Relaxed crystal structures

LuAlCO (P63mc), relaxed in r2SCAN:
{"group": "P6_3mc", "cell": {"a": 3.362, "c": 10.378}, "sites": [["Lu", "2b", "1/3", "2/3", 0], ["Al", "2a", 0, 0, 0.218], ["C", "2b", "1/3", "2/3", 0.6444], ["O", "2a", 0, 0, 0.3914]]}

Ga4AlN5 (P63mc), relaxed in r2SCAN:
{"group": "P6_3mc", "cell": {"a": 3.167, "c": 25.739}, "sites": [["Al", "2b", "1/3", "2/3", 0], ["N", "2b", "1/3", "2/3", 0.0735], ["Ga", "2b", "1/3", "2/3", 0.5989], ["N", "2b", "1/3", "2/3", 0.6748], ["Ga", "2b", "1/3", "2/3", 0.1997], ["N", "2b", "1/3", "2/3", 0.2757], ["Ga", "2b", "1/3", "2/3", 0.8006], ["N", "2b", "1/3", "2/3", 0.8766], ["Ga", "2b", "1/3", "2/3", 0.4016], ["N", "2b", "1/3", "2/3", 0.4778]]}

ZnAlHfN3 (R3m), relaxed in r2SCAN:
{"group": "R3m", "cell": {"a": 3.203, "c": 23.329}, "sites": [["Hf", "3a", 0, 0, 0], ["N", "3a", 0, 0, 0.3905], ["Zn", "3a", 0, 0, 0.7695], ["N", "3a", 0, 0, 0.853], ["Al", "3a", 0, 0, 0.5423], ["N", "3a", 0, 0, 0.6233]]}

ZnAl2ZrN4 (P63mc), relaxed in r2SCAN:
{"group": "P6_3mc", "cell": {"a": 3.199, "c": 20.499}, "sites": [["Zr", "2b", "1/3", "2/3", 0], ["N", "2b", "1/3", "2/3", 0.5662], ["Zn", "2a", 0, 0, 0.1173], ["N", "2a", 0, 0, 0.2125], ["Al", "2b", "1/3", "2/3", 0.7382], ["N", "2b", "1/3", "2/3", 0.8312], ["Al", "2a", 0, 0, 0.3576], ["N", "2a", 0, 0, 0.4498]]}

ZnAl2HfN4 (P63mc), relaxed in r2SCAN:
{"group": "P6_3mc", "cell": {"a": 3.181, "c": 20.524}, "sites": [["Hf", "2b", "1/3", "2/3", 0], ["N", "2b", "1/3", "2/3", 0.5652], ["Zn", "2a", 0, 0, 0.1173], ["N", "2a", 0, 0, 0.2123], ["Al", "2b", "1/3", "2/3", 0.7384], ["N", "2b", "1/3", "2/3", 0.8312], ["Al", "2a", 0, 0, 0.3581], ["N", "2a", 0, 0, 0.4502]]}

Zn2Al3Hf2N7 (R3m), relaxed in r2SCAN:
{"group": "R3m", "cell": {"a": 3.186, "c": 54.258}, "sites": [["Hf", "3a", 0, 0, 0], ["N", "3a", 0, 0, 0.3579], ["Zn", "3a", 0, 0, 0.711], ["N", "3a", 0, 0, 0.7468], ["Al", "3a", 0, 0, 0.4234], ["N", "3a", 0, 0, 0.4582], ["Hf", "3a", 0, 0, 0.8104], ["N", "3a", 0, 0, 0.1683], ["Zn", "3a", 0, 0, 0.5214], ["N", "3a", 0, 0, 0.5573], ["Al", "3a", 0, 0, 0.2339], ["N", "3a", 0, 0, 0.2689], ["Al", "3a", 0, 0, 0.6125], ["N", "3a", 0, 0, 0.6476]]}
